Relaxed point defects in CdSe2 (Pbca)

Each is one defect in a periodic cell, named by the atoms that it adds and removes. Nearby atoms may have rearranged, and its site needn't be the most stable one. Unless it was free, the lattice is the bulk crystal's, which may come from another functional.

One interstitial Cd atom (Cd25Se48, charge +2), relaxed in r2SCAN:
73
Lattice="6.6838 -6.731 0 -6.6838 -6.731 0 0 0 -20.2317" pbc="T T T"
Se -0.747 -10.858 -19.843
Se -2.651 -7.485 -19.691
Se 4.065 -7.424 -19.603
Se -0.706 -4.073 -19.579
Se 2.787 -3.512 -17.565
Se 2.576 -10.187 -17.53
Se -6.049 -6.945 -17.537
Se 0.703 -6.771 -17.548
Cd -0.218 -10.67 -17.273
Cd -3.118 -7.669 -16.992
Cd 3.31 -7.491 -16.893
Cd 0.176 -4.071 -16.923
Se -0.566 -8.214 -16.158
Se -2.69 -4.86 -16.199
Se 4.115 -4.885 -16.153
Se -0.728 -1.581 -16.143
Cd -5.136 -5.705 -15.44
Se 0.757 -4.884 -14.283
Se 2.669 -8.281 -14.228
Se -4.058 -8.158 -14.239
Cd 0.096 -7.407 -13.432
Cd 3.341 -4.223 -13.446
Cd -3.11 -3.998 -13.378
Cd -0.134 -1.063 -13.271
Se 0.694 -11.792 -13.133
Se -0.818 -9.999 -12.936
Se -2.618 -6.807 -12.904
Se 4.011 -6.9 -12.844
Se -0.531 -3.662 -12.723
Se 2.651 -10.707 -10.773
Se 0.745 -7.373 -10.741
Se 2.653 -4.1 -10.736
Se 0.72 -0.872 -10.595
Cd -0.082 -9.941 -10.121
Cd -3.366 -6.634 -10.145
Cd 3.429 -6.7 -10.017
Cd 0.025 -3.425 -9.843
Se -0.631 -12.682 -9.572
Se -2.687 -9.323 -9.503
Se -0.721 -6.039 -9.455
Se 4.069 -9.355 -9.433
Se 0.681 -9.992 -7.422
Se -4.043 -6.624 -7.413
Se 2.624 -6.637 -7.364
Se 0.735 -3.352 -7.235
Cd 0.007 -12.663 -6.775
Cd -3.335 -9.279 -6.729
Cd 3.309 -9.323 -6.72
Cd -0.027 -6.005 -6.675
Se -0.692 -8.611 -6.078
Se -2.677 -5.224 -6.081
Se 4.035 -5.212 -6.109
Se -0.698 -1.839 -6.122
Se 0.679 -11.95 -4.091
Se -4.049 -8.575 -4.061
Se 2.647 -8.591 -4.072
Se 0.654 -5.234 -4.039
Cd 3.311 -5.94 -3.493
Cd -0.036 -2.593 -3.506
Cd 0.002 -9.315 -3.438
Cd -3.357 -5.943 -3.437
Se 5.946 -6.664 -2.869
Se -2.652 -10.02 -2.814
Se -0.732 -6.653 -2.752
Se -2.649 -3.274 -2.776
Se 0.715 -9.336 -0.677
Se 2.658 -6.03 -0.673
Se 0.63 -2.631 -0.666
Se -4.036 -5.964 -0.627
Cd 0.002 -13.438 -0.264
Cd 3.236 -3.34 -0.187
Cd 3.356 -10.029 -0.077
Cd 0.008 -6.674 -0.085

One interstitial Cd atom (Cd25Se48, charge -2), loosely relaxed in r2SCAN:
73
Lattice="6.6838 -6.731 0 -6.6838 -6.731 0 0 0 -20.2317" pbc="T T T"
Cd 3.013 -10.351 -20.08
Cd 0.235 -0.689 -20.082
Se 4.237 -7.753 -19.909
Se -0.584 -11.06 -19.616
Se -1.298 -3.972 -18.944
Se 1.055 -6.616 -18.048
Cd -1.638 -6.469 -17.891
Se 2.706 -3.353 -17.586
Se -6.141 -6.899 -17.376
Se 2.276 -10.099 -17.234
Cd 3.419 -7.484 -17.245
Cd -0.352 -10.493 -16.853
Cd 0.306 -4.263 -16.796
Se 3.917 -4.886 -16.223
Cd -3.948 -7.823 -16.087
Se -0.881 -1.561 -16.085
Se -3.188 -4.983 -15.997
Se -1.303 -8.183 -15.873
Se 2.517 -8.214 -14.253
Se 0.548 -4.915 -14.16
Se 0.528 -11.507 -14.141
Cd 3.279 -4.226 -13.556
Cd -0.354 -0.558 -13.557
Se -4.366 -8.339 -13.491
Cd -0.132 -7.642 -13.514
Cd -3.493 -4.043 -13.41
Se -0.812 -3.441 -12.877
Se 3.783 -6.842 -12.782
Se -0.87 -10.249 -12.698
Se -2.763 -6.759 -12.746
Se 0.585 -0.604 -10.819
Se 2.572 -10.752 -10.693
Se 0.618 -7.446 -10.745
Se 2.615 -4.156 -10.651
Cd 0.006 -3.282 -10.187
Cd -3.374 -6.658 -10.098
Cd -0.085 -10.091 -10.008
Cd 3.282 -6.732 -9.995
Se -2.714 -9.333 -9.487
Se 4.039 -9.346 -9.485
Se -0.703 -5.947 -9.477
Se 5.946 -6.023 -9.346
Se 0.766 -9.989 -7.368
Se -3.992 -6.612 -7.405
Se 0.754 -3.231 -7.446
Se 2.679 -6.707 -7.323
Cd 3.426 -9.355 -6.705
Cd -3.267 -9.277 -6.734
Cd 0.063 -5.938 -6.734
Cd 0.091 -12.677 -6.633
Se -0.591 -8.568 -6.052
Se -2.578 -5.223 -6.112
Se 4.086 -5.223 -6.131
Se -0.588 -1.878 -6.042
Se 0.846 -5.251 -4.158
Se 0.852 -11.965 -4.075
Se 2.765 -8.71 -4.054
Se -3.746 -8.519 -4.138
Cd 3.561 -6.114 -3.552
Cd -3.169 -5.898 -3.38
Cd 0.241 -2.604 -3.431
Cd 0.19 -9.246 -3.192
Se -2.37 -10.099 -3.046
Se 6.188 -6.688 -2.785
Se -2.488 -3.317 -2.716
Se -0.487 -6.464 -2.556
Se 3.061 -6.085 -0.899
Se 1.199 -2.911 -0.936
Se -4.1 -6.175 -0.678
Se 0.634 -9.304 -0.448
Cd -2.961 -10.139 -0.287
Cd 0.483 -5.389 -0.165
Se -2.213 -7.479 -0.069

One interstitial Cd atom (Cd25Se48, charge -4), relaxed in r2SCAN:
73
Lattice="6.6838 -6.731 0 -6.6838 -6.731 0 0 0 -20.2317" pbc="T T T"
Cd 3.004 -4.217 -20.073
Se -2.863 -7.631 -19.879
Cd 0.318 -0.444 -19.854
Se -1.154 -3.881 -19.677
Se 4.501 -7.07 -19.107
Se 2.402 -10.727 -18.455
Cd -0.164 -10.822 -17.766
Se 0.818 -6.745 -17.737
Se 2.712 -3.398 -17.447
Cd -3.069 -7.133 -17.211
Se -5.729 -6.696 -17.166
Se -0.607 -8.311 -16.662
Cd 3.787 -7.179 -16.644
Cd 0.224 -4.317 -16.525
Se 4.316 -4.531 -16.117
Cd 2.532 -10.114 -16.011
Se -0.334 -1.581 -15.944
Se -2.171 -5.157 -15.667
Se 2.712 -8.124 -14.484
Cd 0.114 -7.571 -14.087
Se 1.076 -11.599 -14.026
Se -3.895 -8.319 -14
Se 0.959 -4.976 -13.811
Cd 0.176 -0.699 -13.35
Cd 3.676 -4.117 -13.321
Cd -2.94 -4.776 -13.11
Se -0.292 -10.013 -12.903
Se -0.564 -3.46 -12.762
Se -2.305 -7.358 -12.508
Se 4.535 -6.482 -12.541
Se 0.726 -7.427 -10.688
Se -3.93 -4.18 -10.597
Se 2.66 -3.974 -10.636
Se -5.861 -7.443 -10.534
Cd 3.397 -6.672 -10.186
Cd 0.087 -10.044 -10.141
Cd -0.005 -3.336 -10.073
Cd -3.248 -6.86 -9.859
Se -0.569 -12.649 -9.366
Se 4.059 -9.338 -9.411
Se -0.648 -5.992 -9.393
Se -2.574 -9.494 -9.225
Se 2.608 -6.604 -7.438
Se 0.618 -3.23 -7.364
Se 0.625 -9.98 -7.35
Se -4.113 -6.645 -7.263
Cd -0.063 -12.669 -6.666
Cd 3.242 -9.309 -6.692
Cd -0.023 -5.907 -6.7
Cd -3.449 -9.347 -6.583
Se -0.75 -8.542 -6.054
Se -0.786 -1.835 -6.066
Se 3.924 -5.253 -6.01
Se -2.738 -5.183 -6.02
Se -4.289 -8.676 -4.091
Se 2.494 -8.609 -4.129
Se 0.38 -5.115 -4.135
Se 0.477 -11.99 -4.037
Cd -0.204 -9.323 -3.433
Cd -3.588 -6.039 -3.417
Cd 3.121 -5.912 -3.409
Cd -0.307 -2.567 -3.3
Se -1.002 -6.612 -2.942
Se 5.769 -6.702 -2.767
Se -2.878 -10.001 -2.729
Se -2.937 -3.154 -2.552
Se 2.002 -6.352 -1.044
Se 0.211 -9.205 -0.799
Se -4.234 -6.063 -0.773
Se 0.664 -2.888 -0.616
Cd 2.904 -8.828 -0.086
Cd -0.486 -6.4 -0.056
Se -1.002 -11.131 -0.023

One interstitial Cd atom (Cd25Se48, charge +1, atomic moments summing to 0.6 μB), relaxed in r2SCAN:
73
Lattice="6.6838 -6.731 0 -6.6838 -6.731 0 0 0 -20.2317" pbc="T T T"
Se -0.743 -10.863 -19.822
Se -2.642 -7.479 -19.697
Se 4.069 -7.402 -19.616
Se -0.702 -4.07 -19.606
Se -6.028 -6.988 -17.575
Se 2.736 -3.498 -17.568
Se 2.605 -10.16 -17.537
Se 0.707 -6.766 -17.543
Cd -0.179 -10.702 -17.23
Cd -3.135 -7.665 -16.994
Cd 3.318 -7.481 -16.892
Cd 0.14 -4.073 -16.923
Se -0.586 -8.205 -16.166
Se -2.65 -4.868 -16.208
Se 4.113 -4.878 -16.17
Se -0.734 -1.576 -16.151
Cd -5.138 -5.686 -15.448
Se 0.756 -4.878 -14.272
Se 2.663 -8.274 -14.221
Se -4.066 -8.148 -14.233
Cd 3.346 -4.227 -13.478
Cd 0.086 -7.416 -13.449
Cd -3.119 -4.008 -13.413
Cd -0.129 -1.038 -13.302
Se 0.707 -11.785 -13.084
Se -0.833 -10.002 -12.92
Se -2.612 -6.806 -12.89
Se 4.012 -6.897 -12.829
Se -0.544 -3.641 -12.731
Se 2.647 -10.693 -10.785
Se 0.74 -7.379 -10.736
Se 2.655 -4.099 -10.739
Se 0.713 -0.879 -10.585
Cd -3.377 -6.63 -10.163
Cd -0.083 -9.956 -10.132
Cd 3.425 -6.712 -10.026
Cd 0.03 -3.433 -9.852
Se -0.64 -12.687 -9.559
Se -2.687 -9.326 -9.494
Se -0.73 -6.042 -9.451
Se -2.599 -2.629 -9.417
Se 0.682 -9.995 -7.425
Se -4.042 -6.619 -7.421
Se 2.621 -6.633 -7.369
Se 0.735 -3.355 -7.232
Cd 0.008 -12.666 -6.774
Cd -3.339 -9.278 -6.727
Cd 3.312 -9.324 -6.724
Cd -0.032 -6.011 -6.676
Se -0.692 -8.618 -6.075
Se -2.678 -5.227 -6.074
Se 4.034 -5.214 -6.104
Se -0.696 -1.841 -6.114
Se 0.683 -11.951 -4.095
Se -4.047 -8.575 -4.067
Se 2.645 -8.592 -4.081
Se 0.657 -5.238 -4.048
Cd 3.316 -5.94 -3.484
Cd -0.035 -2.598 -3.496
Cd 0.003 -9.319 -3.424
Cd -3.354 -5.943 -3.421
Se 5.95 -6.661 -2.865
Se -2.652 -10.015 -2.806
Se -0.728 -6.656 -2.756
Se -2.652 -3.266 -2.77
Se 0.716 -9.338 -0.671
Se 2.641 -6.023 -0.693
Se 0.655 -2.638 -0.697
Se -4.042 -5.962 -0.632
Cd 0.002 -13.457 -0.243
Cd 3.249 -3.349 -0.155
Cd 0.007 -6.679 -0.073
Cd 3.359 -10.024 -0.049

One interstitial Cd atom (Cd25Se48, charge -3, atomic moments summing to 0.7 μB), relaxed in r2SCAN:
73
Lattice="6.6838 -6.731 0 -6.6838 -6.731 0 0 0 -20.2317" pbc="T T T"
Cd 3.052 -4.302 -20.02
Se -2.819 -7.599 -19.867
Cd 0.361 -0.39 -19.858
Se -1.027 -3.868 -19.516
Se 4.524 -7.08 -19.152
Se 2.444 -10.638 -18.363
Cd -0.139 -10.782 -17.734
Se 0.885 -6.806 -17.694
Se 2.723 -3.382 -17.448
Cd -3.046 -7.176 -17.2
Se -5.716 -6.649 -17.164
Cd 0.089 -4.259 -16.857
Cd 3.757 -7.166 -16.697
Se -0.529 -8.33 -16.546
Se 4.3 -4.55 -16.12
Se -0.364 -1.558 -16.007
Cd 2.671 -10.162 -15.884
Se -2.11 -5.24 -15.623
Se 2.706 -8.038 -14.422
Se -3.887 -8.315 -14.053
Se 1.051 -11.613 -14.032
Cd 0.04 -7.488 -13.942
Se 0.948 -4.927 -13.908
Cd 3.624 -4.122 -13.363
Cd 0.177 -0.782 -13.433
Cd -2.971 -4.797 -13.062
Se -0.346 -10.058 -12.899
Se -0.57 -3.488 -12.773
Se 4.394 -6.646 -12.691
Se -2.368 -7.375 -12.484
Se 0.709 -7.424 -10.722
Se 2.7 -4.023 -10.671
Se -5.887 -7.428 -10.634
Se -3.96 -4.176 -10.575
Cd 3.369 -6.713 -10.169
Cd 0.048 -10.016 -10.125
Cd 0.022 -3.326 -10.094
Cd -3.278 -6.851 -9.826
Se -0.628 -12.667 -9.462
Se 4.064 -9.339 -9.423
Se -0.656 -5.985 -9.422
Se -2.597 -9.5 -9.23
Se 0.627 -9.991 -7.358
Se 2.577 -6.609 -7.421
Se 0.614 -3.226 -7.382
Se -4.153 -6.663 -7.259
Cd -0.106 -12.655 -6.696
Cd 3.26 -9.291 -6.682
Cd -0.063 -5.905 -6.703
Cd -3.467 -9.354 -6.554
Se -0.762 -8.56 -6.068
Se -0.777 -1.825 -6.077
Se 3.915 -5.256 -6.018
Se -2.763 -5.189 -6.048
Se -4.279 -8.664 -4.057
Se 2.493 -8.595 -4.118
Se 0.374 -5.11 -4.137
Se 0.477 -11.994 -4.045
Cd -0.221 -9.323 -3.427
Cd -3.6 -6.004 -3.395
Cd 3.154 -5.902 -3.405
Cd -0.277 -2.575 -3.269
Se -1.014 -6.59 -2.931
Se -2.868 -10.003 -2.709
Se 5.793 -6.707 -2.747
Se -2.932 -3.162 -2.578
Se 1.992 -6.345 -1.061
Se 0.24 -9.198 -0.794
Se -4.172 -5.981 -0.713
Se 0.734 -2.872 -0.547
Cd 2.906 -8.83 -0.106
Se -0.953 -11.119 0
Cd -0.451 -6.398 -0.029

One interstitial Se atom (Cd24Se49, charge +2), relaxed in r2SCAN:
73
Lattice="6.6838 -6.731 0 -6.6838 -6.731 0 0 0 -20.2317" pbc="T T T"
Cd -3.29 -3.451 -20.211
Cd 3.45 -3.532 -20.196
Cd -0.146 -6.988 -20.023
Cd -0.107 -13.259 -19.897
Se -2.82 -7.581 -19.611
Se 4.096 -7.623 -19.537
Se -0.637 -10.678 -19.439
Se -0.816 -4.33 -19.268
Se 2.726 -3.512 -17.452
Se 2.674 -10.292 -17.441
Se -5.923 -6.864 -17.354
Se 0.765 -6.937 -17.4
Cd 3.375 -7.631 -16.761
Cd -3.277 -7.604 -16.737
Cd 0.149 -4.201 -16.658
Cd 0.094 -10.937 -16.613
Se -2.606 -4.968 -16.157
Se 4.081 -4.963 -16.162
Se -0.626 -8.309 -16.076
Se -0.646 -1.565 -16.108
Se -3.989 -8.289 -14.096
Se 2.7 -8.297 -14.104
Se 0.747 -4.924 -14.074
Se 0.749 -11.673 -14.032
Cd -3.259 -4.196 -13.494
Cd 3.414 -4.194 -13.486
Cd 0.029 -7.542 -13.443
Cd 0.01 -0.839 -13.444
Se -0.667 -10.216 -12.833
Se -2.61 -6.866 -12.813
Se 4.068 -6.86 -12.823
Se -0.658 -3.498 -12.818
Se 0.72 -7.468 -10.72
Se -4.007 -4.099 -10.741
Se 2.666 -4.115 -10.727
Se 0.703 -0.757 -10.698
Cd 0.024 -10.115 -10.149
Cd 3.372 -6.752 -10.101
Cd -3.348 -6.729 -10.107
Cd 0.011 -3.399 -10.092
Se -0.678 -12.726 -9.497
Se -2.635 -9.377 -9.508
Se 4.042 -9.389 -9.469
Se -0.687 -6.032 -9.484
Se 0.69 -9.929 -7.425
Se -4.055 -6.612 -7.387
Se 2.642 -6.641 -7.382
Se 0.688 -3.289 -7.383
Cd 0.026 -12.556 -6.756
Cd -3.342 -9.316 -6.817
Cd 3.277 -9.319 -6.717
Cd -0.002 -5.962 -6.748
Se -0.732 -1.769 -6.252
Se -0.709 -8.565 -6.109
Se -2.667 -5.201 -6.098
Se 4.011 -5.212 -6.101
Se -4.005 -8.571 -4.222
Se 0.697 -11.798 -4.14
Se 0.648 -5.248 -4.098
Se 2.651 -8.554 -4.014
Cd -0.202 -2.575 -3.788
Cd -0.108 -9.21 -3.451
Cd -3.333 -5.982 -3.459
Cd 3.317 -5.922 -3.443
Se -2.739 -9.972 -2.796
Se -2.669 -3.292 -2.769
Se -0.706 -6.601 -2.697
Se 5.98 -6.283 -2.714
Se 0.67 -1.702 -1.388
Se 0.716 -9.418 -0.679
Se 0.72 -3.941 -0.746
Se 2.721 -6.173 -0.557
Se -4.038 -5.989 -0.628

One interstitial Se atom (Cd24Se49, charge -2), relaxed in r2SCAN:
73
Lattice="6.6838 -6.731 0 -6.6838 -6.731 0 0 0 -20.2317" pbc="T T T"
Cd 3.347 -9.882 -20.21
Cd -0.058 -6.599 -20.187
Se -2.686 -7.451 -19.968
Se -0.773 -10.699 -19.692
Se 3.953 -7.258 -19.627
Se -0.729 -3.97 -19.587
Se -6.137 -6.869 -17.77
Se 2.919 -3.733 -17.824
Se 2.576 -9.921 -17.549
Cd -3.615 -7.93 -17.474
Se 0.739 -6.851 -17.482
Cd -0.013 -10.928 -16.896
Cd 0.572 -4.136 -16.839
Se -2.4 -4.536 -16.639
Cd 3.33 -7.43 -16.544
Se -0.692 -8.316 -16.286
Se -0.519 -1.703 -16.319
Se 4.592 -5.333 -15.583
Se -3.427 -6.312 -15.427
Se 1.212 -11.585 -14.182
Se 0.713 -5.002 -14.129
Se 2.708 -8.431 -13.961
Cd 6.256 -6.968 -13.972
Cd 0.038 -7.715 -13.633
Se -4.122 -8.378 -13.522
Cd 3.467 -4.233 -13.411
Se -0.677 -3.422 -13.011
Cd -3.111 -4.494 -12.914
Se -0.517 -10.284 -12.817
Se 3.95 -6.996 -12.546
Se -2.444 -7.175 -12.373
Se -6.027 -7.334 -10.936
Se 0.676 -7.435 -10.646
Se 2.684 -4.215 -10.601
Se -4.089 -4.151 -10.408
Cd 0.103 -3.263 -10.344
Cd -0.149 -10.05 -10.166
Cd -3.465 -6.855 -9.882
Cd 3.297 -6.879 -9.89
Se 5.976 -6.027 -9.452
Se -0.707 -5.888 -9.496
Se -2.715 -9.47 -9.276
Se -2.546 -2.735 -9.316
Se 0.621 -9.946 -7.4
Se 0.646 -3.155 -7.436
Se 2.56 -6.662 -7.272
Se -4.087 -6.686 -7.226
Cd -0.012 -12.608 -6.766
Cd -0.068 -5.849 -6.82
Cd 3.269 -9.37 -6.683
Cd -3.448 -9.361 -6.563
Se -0.743 -8.534 -6.067
Se 3.99 -5.23 -6.057
Se -0.736 -1.789 -6.082
Se -2.699 -5.221 -5.996
Se 0.608 -5.194 -4.15
Se 0.617 -11.853 -4.102
Se 2.556 -8.563 -4.119
Se -4.078 -8.521 -3.987
Cd 3.306 -5.961 -3.485
Cd -0.093 -2.599 -3.516
Cd -0.11 -9.209 -3.376
Cd -3.422 -5.827 -3.316
Se 5.943 -6.604 -2.857
Se -2.705 -10.024 -2.787
Se -0.766 -6.527 -2.751
Se -2.724 -3.148 -2.747
Se 2.519 -6.072 -0.84
Se 0.513 -2.575 -0.82
Se 0.663 -9.262 -0.682
Se -4.125 -5.796 -0.622
Cd 6.527 -6.61 -0.169
Cd 3.033 -3.41 -0.181

Cd in place of one Se atom (Cd25Se47, charge +2), relaxed in r2SCAN:
72
Lattice="6.6838 -6.731 0 -6.6838 -6.731 0 0 0 -20.2317" pbc="T T T"
Cd 3.244 -3.328 -20.213
Cd -0.012 -0.051 -20.036
Se 3.964 -7.517 -19.66
Se -0.783 -4.17 -19.672
Se -0.766 -10.879 -19.535
Se -2.732 -7.454 -19.511
Se 0.506 -7.111 -17.694
Se 2.632 -10.152 -17.43
Se 2.535 -3.411 -17.425
Se 0.338 -0.415 -17.17
Cd 3.093 -7.248 -17.135
Cd 0.112 -4.554 -17.08
Cd 0.032 -11.016 -16.879
Cd -3.543 -7.44 -16.823
Se 3.999 -4.854 -16.241
Se -2.542 -4.787 -16.203
Se -0.773 -8.329 -16.13
Cd -1.056 -1.95 -15.576
Se 3.115 -8.212 -14.499
Se 0.837 -4.931 -14.28
Se 0.773 -11.507 -14.175
Se -3.999 -8.193 -14.146
Cd -0.131 -7.396 -13.578
Cd -3.269 -4.169 -13.459
Cd 3.527 -4.138 -13.519
Se -0.555 -3.316 -13.214
Cd 0.31 -0.467 -13.087
Se -0.575 -10.075 -12.867
Se 4.23 -6.834 -12.891
Se -2.663 -6.795 -12.78
Se 0.747 -7.431 -10.854
Se 2.667 -4.075 -10.832
Se -3.971 -4.039 -10.769
Se -5.877 -7.472 -10.514
Cd 0.023 -10.012 -10.069
Cd 3.341 -6.686 -10.076
Cd -3.187 -6.642 -9.974
Cd 0.023 -3.322 -9.981
Se -0.689 -12.678 -9.499
Se -2.648 -9.394 -9.494
Se 4.076 -9.321 -9.494
Se -0.571 -5.962 -9.54
Se 0.722 -10.015 -7.377
Se -4.027 -6.652 -7.356
Se 2.636 -6.642 -7.36
Se 0.71 -3.315 -7.306
Cd -0.016 -12.677 -6.724
Cd -3.349 -9.331 -6.664
Cd 3.334 -9.304 -6.663
Cd 0.033 -5.951 -6.611
Se -0.684 -8.597 -6.107
Se -2.65 -5.224 -6.065
Se -0.69 -1.858 -6.071
Se 4.016 -5.24 -6.042
Se 0.624 -12.01 -4.052
Se -4.081 -8.61 -4.019
Se 2.612 -8.613 -4.007
Se 0.66 -5.226 -3.968
Cd -0.057 -9.403 -3.458
Cd 3.354 -5.971 -3.369
Cd -3.413 -5.948 -3.423
Cd -0.088 -2.562 -3.387
Se -0.782 -6.73 -2.842
Se -2.694 -10.007 -2.701
Se 5.957 -6.648 -2.667
Se -2.701 -3.321 -2.718
Se 0.592 -9.485 -0.651
Se -4.135 -6.07 -0.583
Se 2.566 -5.998 -0.592
Se 0.603 -2.641 -0.594
Cd -0.102 -6.795 -0.233
Cd 3.2 -10.172 -0.004

Cd in place of one Se atom (Cd25Se47, charge -2), relaxed in r2SCAN:
72
Lattice="6.6838 -6.731 0 -6.6838 -6.731 0 0 0 -20.2317" pbc="T T T"
Cd -3.191 -10.033 -20.213
Cd -3.372 -3.446 -20.22
Cd 0.275 -6.759 -19.962
Se 4.151 -7.527 -19.791
Se -0.592 -10.836 -19.601
Se -2.53 -7.398 -19.552
Se -0.676 -4.055 -19.588
Se 2.656 -3.507 -17.591
Se 2.602 -10.165 -17.484
Se -5.904 -6.788 -17.479
Cd 0.85 -6.784 -17.234
Cd 3.559 -7.578 -17.025
Cd -0.091 -3.884 -16.871
Cd -3.363 -7.616 -16.682
Cd 0.025 -10.923 -16.647
Se 4.06 -4.955 -16.371
Se -0.894 -8.467 -16.193
Se -2.645 -4.863 -16.213
Se -0.619 -1.388 -16.102
Se 0.829 -5.396 -14.907
Se 2.669 -8.349 -14.194
Se 0.68 -11.67 -14.002
Se -4.196 -8.239 -14.041
Cd -0.133 -7.693 -13.695
Cd 3.04 -4.224 -13.745
Cd -3.099 -4.053 -13.403
Cd -0.187 -0.809 -13.201
Se -2.673 -6.831 -12.875
Se 3.865 -6.763 -12.899
Se -0.865 -10.297 -12.841
Se -0.623 -3.418 -12.766
Se 0.607 -7.418 -10.825
Se 2.596 -10.79 -10.681
Se 2.555 -4.048 -10.748
Se 0.657 -0.677 -10.541
Cd -0.051 -10.06 -10.19
Cd -3.347 -6.719 -10.164
Cd 3.237 -6.665 -10.155
Cd -0.206 -3.382 -10.187
Se -2.698 -9.373 -9.479
Se -0.773 -12.655 -9.389
Se 3.914 -9.291 -9.408
Se -0.733 -6.047 -9.431
Se 0.644 -9.93 -7.377
Se -4.044 -6.619 -7.379
Se 0.627 -3.277 -7.404
Se 2.637 -6.606 -7.342
Cd -3.435 -9.306 -6.754
Cd 0.025 -12.639 -6.703
Cd 3.277 -9.305 -6.691
Cd 0.025 -5.94 -6.673
Se -2.661 -5.212 -6.065
Se -0.699 -1.847 -6.054
Se -0.734 -8.555 -6.027
Se 4.011 -5.175 -6.045
Se 0.748 -11.93 -4.072
Se -4.017 -8.567 -4.058
Se 2.685 -8.581 -4.038
Se 0.707 -5.208 -4.017
Cd -0.006 -9.269 -3.412
Cd -3.216 -5.972 -3.421
Cd 3.401 -5.932 -3.412
Cd -0.01 -2.561 -3.395
Se 6.046 -6.605 -2.759
Se -2.622 -3.291 -2.752
Se -2.627 -9.967 -2.746
Se -0.608 -6.59 -2.607
Se 0.73 -9.388 -0.689
Se -3.955 -6.061 -0.675
Se 2.783 -5.969 -0.698
Se 0.756 -2.645 -0.627
Cd -6.592 -6.71 -0.019

Cd in place of one Se atom (Cd25Se47, charge -4), relaxed in r2SCAN:
72
Lattice="6.6838 -6.731 0 -6.6838 -6.731 0 0 0 -20.2317" pbc="T T T"
Cd 0.022 -6.897 -20.188
Se 4.256 -7.605 -19.912
Se -0.72 -10.939 -19.815
Cd -2.827 -3.647 -19.788
Se -2.649 -7.551 -19.62
Se -0.504 -4.585 -18.836
Se 2.585 -3.721 -17.594
Se -5.948 -6.933 -17.504
Cd 0.872 -6.59 -17.352
Se 2.563 -10.154 -17.327
Cd 3.455 -7.433 -17.223
Cd -0.03 -10.88 -17.024
Cd -3.479 -7.922 -16.702
Se -0.885 -8.371 -16.405
Se 4.184 -4.907 -16.306
Cd -0.671 -4.026 -16.237
Se -0.787 -1.364 -16.098
Se -3.094 -5.082 -15.905
Se 0.955 -5.456 -14.842
Se 2.717 -8.336 -14.149
Se 0.667 -11.609 -14.037
Se -4.208 -8.299 -13.966
Cd -0.104 -7.743 -13.866
Cd 3.146 -4.229 -13.755
Cd -3.184 -4.02 -13.261
Cd -0.196 -0.731 -13.292
Se -0.862 -10.233 -12.851
Se -2.62 -6.872 -12.893
Se 3.868 -6.754 -12.811
Se -0.659 -3.376 -12.768
Se 0.618 -7.356 -10.847
Se 2.579 -4.032 -10.721
Se 2.597 -10.794 -10.611
Se -5.998 -7.357 -10.598
Cd -0.048 -9.975 -10.212
Cd -3.295 -6.732 -10.198
Cd -0.157 -3.328 -10.206
Cd 3.232 -6.661 -10.11
Se -2.679 -9.35 -9.458
Se -0.745 -12.609 -9.429
Se 3.954 -9.283 -9.39
Se -0.712 -6.003 -9.428
Se 0.692 -9.853 -7.431
Se -4.025 -6.566 -7.415
Se 0.673 -3.232 -7.429
Se 2.671 -6.583 -7.35
Cd 0.037 -12.566 -6.755
Cd 3.329 -9.272 -6.655
Cd -3.383 -9.248 -6.737
Cd 0.051 -5.925 -6.681
Se -2.631 -5.172 -6.096
Se 4.03 -5.136 -6.057
Se -0.639 -1.794 -6.067
Se -0.687 -8.53 -6.029
Se 0.752 -11.812 -4.165
Se 2.699 -8.553 -4.054
Se -3.894 -8.471 -4.124
Se 0.763 -5.19 -4.075
Cd -3.273 -5.812 -3.412
Cd 0.122 -2.483 -3.418
Cd 0.063 -9.236 -3.278
Cd 3.414 -5.911 -3.349
Se 6.051 -6.51 -2.87
Se -2.58 -9.925 -2.789
Se -2.571 -3.219 -2.756
Se -0.628 -6.544 -2.71
Se 0.683 -2.593 -0.872
Se 2.675 -6.107 -0.684
Se 0.837 -9.463 -0.587
Se -3.853 -5.925 -0.636
Cd -6.449 -6.801 -0.152
Cd 3.108 -3.319 -0.093
